Relaxed structures: Cmcm NaAlF4(010) on Fm-3m SrO(100)

2 cells of NaAlF4(010) on 3 of SrO(100), with [100] along [011]; the film is strained by +4.7% and +1.0% in the plane and −1.7% along its normal. The learned potential PET-MAD placed the film on the substrate, for up to three pairs of terminations. DFT then relaxed up to 6 Å on each side of the interface, with the rest of the substrate held and the rest of the film rigid, and the same atoms of each slab alone.

The interface (12 Al, 48 F, 12 Na, 21 O and 21 Sr atoms), relaxed in r2SCAN+rVV10:
114
Lattice="3.6408 0 0 0 10.9224 0 0 0 51.2" pbc="T T F"
Sr 3.64 0 6.881
Sr 3.64 3.641 6.881
Sr 3.64 7.282 6.881
O 1.819 1.816 6.952
O 1.819 5.457 6.952
O 1.819 9.098 6.952
O 3.639 0.001 9.432
Sr 1.821 1.822 9.431
O 3.639 3.642 9.432
Sr 1.821 5.463 9.431
O 3.639 7.283 9.432
Sr 1.821 9.104 9.431
Sr 0 0 12.012
O 1.82 1.82 12.012
Sr 0 3.641 12.012
O 1.82 5.461 12.012
Sr 0 7.282 12.012
O 1.82 9.102 12.012
O 0 0 14.587
Sr 1.82 1.82 14.587
O 0 3.641 14.587
Sr 1.82 5.461 14.587
O 0 7.282 14.587
Sr 1.82 9.102 14.587
Sr 0 0 17.161
O 1.82 1.82 17.161
Sr 0 3.641 17.161
O 1.82 5.461 17.161
Sr 0 7.282 17.161
O 1.82 9.102 17.161
Sr 1.821 1.82 19.662
O 0 3.654 19.715
O 0.001 10.908 19.715
Sr 1.821 5.475 19.776
O 0 7.281 19.821
Sr 1.821 9.088 19.777
O 1.821 1.82 22.09
Sr 0.001 0.085 22.216
Sr 0.001 3.554 22.216
O 1.821 5.394 22.341
O 1.821 9.167 22.341
Sr 0.001 7.281 22.443
Na 1.821 4.739 24.651
Na 1.821 9.819 24.651
F 0.001 0.497 24.815
F 0.001 3.139 24.816
F 0.001 6.041 24.879
F 0.001 8.518 24.88
Al 0.001 1.818 26.017
F 1.822 1.818 26.118
Al 0.001 7.279 26.14
F 1.822 7.279 26.222
F 0.001 0.455 27.308
F 0.001 3.178 27.309
F 0.001 5.907 27.347
F 0.001 8.648 27.35
F 1.821 4.54 28.484
F 1.821 10.018 28.483
Al 0 4.533 28.572
Al 0.001 10.024 28.572
F 0.002 0.352 29.824
F 0 3.284 29.825
F 0.002 5.813 29.824
F 0 8.745 29.825
Na 1.822 1.818 30.138
Na 1.822 7.279 30.138
Na 0.002 4.548 31.789
Na 0.002 10.01 31.789
F 1.822 0.553 32.102
F 1.821 3.082 32.102
F 1.822 6.014 32.102
F 1.821 8.543 32.102
F 0.001 1.817 33.444
Al 1.822 1.817 33.357
F 0.001 7.278 33.444
Al 1.822 7.278 33.357
F 1.82 0.452 34.593
F 1.824 3.18 34.595
F 1.82 5.913 34.593
F 1.824 8.642 34.595
F 0.001 4.547 35.743
F 0.001 10.008 35.743
Al 1.821 4.548 35.83
Al 1.821 10.009 35.83
F 1.823 0.352 37.084
F 1.821 3.284 37.085
F 1.823 5.813 37.084
F 1.821 8.745 37.085
Na 0.002 1.818 37.398
Na 0.002 7.279 37.398
Na 1.822 4.548 39.049
Na 1.822 10.01 39.049
F 0.002 0.553 39.362
F 0.001 3.082 39.362
F 0.002 6.014 39.362
F 0.001 8.543 39.362
Al 0.002 1.817 40.616
Al 0.002 7.278 40.616
F 1.822 1.815 40.708
F 1.822 7.276 40.708
F 3.638 0.45 41.856
F 0.002 3.179 41.86
F 3.638 5.911 41.856
F 0.002 8.64 41.86
F 1.82 4.546 43.02
F 1.82 10.008 43.02
Al 0 4.548 43.142
Al 0 10.01 43.142
F 3.64 0.396 44.325
Na 1.818 1.821 44.277
F 3.639 3.246 44.332
F 3.64 5.857 44.325
Na 1.818 7.282 44.277
F 3.639 8.708 44.332

The strained slab of Cmcm NaAlF4(010) alone (12 Al, 48 F and 12 Na atoms), relaxed in r2SCAN+rVV10:
72
Lattice="3.6408 0 0 0 10.9224 0 0 0 33.6" pbc="T T F"
F 0.001 0.516 7.061
F 0.002 3.127 7.067
Na 1.821 4.552 7.116
F 0.001 5.978 7.061
F 0.002 8.588 7.068
Na 1.821 10.014 7.116
Al 0.003 1.818 8.252
Al 0.003 7.279 8.252
F 1.824 1.815 8.372
F 1.824 7.277 8.372
F 0.002 0.447 9.531
F 0.001 3.179 9.539
F 0.002 5.909 9.532
F 0.001 8.64 9.538
F 1.823 4.546 10.688
F 1.823 10.008 10.687
Al 0.003 4.548 10.777
Al 0.003 10.009 10.777
F 0.004 0.352 12.031
F 0.002 3.284 12.032
F 0.004 5.813 12.031
F 0.002 8.745 12.032
Na 1.824 1.818 12.345
Na 1.824 7.279 12.345
Na 0.003 4.548 13.996
Na 0.003 10.01 13.996
F 1.824 0.552 14.309
F 1.823 3.082 14.309
F 1.824 6.014 14.309
F 1.823 8.543 14.309
Al 1.823 1.817 15.564
Al 1.823 7.278 15.564
F 0.003 1.817 15.65
F 0.003 7.278 15.65
F 1.821 0.452 16.8
F 1.825 3.18 16.802
F 1.821 5.913 16.8
F 1.825 8.642 16.802
F 0.003 4.547 17.951
Al 1.823 4.548 18.037
F 0.003 10.008 17.951
Al 1.823 10.009 18.037
F 1.824 0.352 19.291
F 1.822 3.284 19.292
F 1.824 5.813 19.291
F 1.822 8.745 19.292
Na 0.004 1.818 19.605
Na 0.004 7.279 19.605
Na 1.824 4.548 21.256
Na 1.824 10.01 21.256
F 0.003 0.552 21.569
F 0.003 3.082 21.57
F 0.003 6.014 21.569
F 0.003 8.543 21.57
Al 0.003 1.817 22.823
Al 0.003 7.278 22.823
F 1.823 1.815 22.915
F 1.823 7.276 22.915
F 3.64 0.45 24.062
F 0.004 3.179 24.067
F 3.64 5.911 24.062
F 0.004 8.64 24.067
F 1.822 4.546 25.228
F 1.822 10.007 25.228
Al 0.002 4.548 25.349
Al 0.002 10.009 25.349
F 0.001 0.396 26.532
Na 1.82 1.821 26.484
F 0 3.246 26.539
F 0.001 5.857 26.532
Na 1.82 7.282 26.484
F 0 8.707 26.539
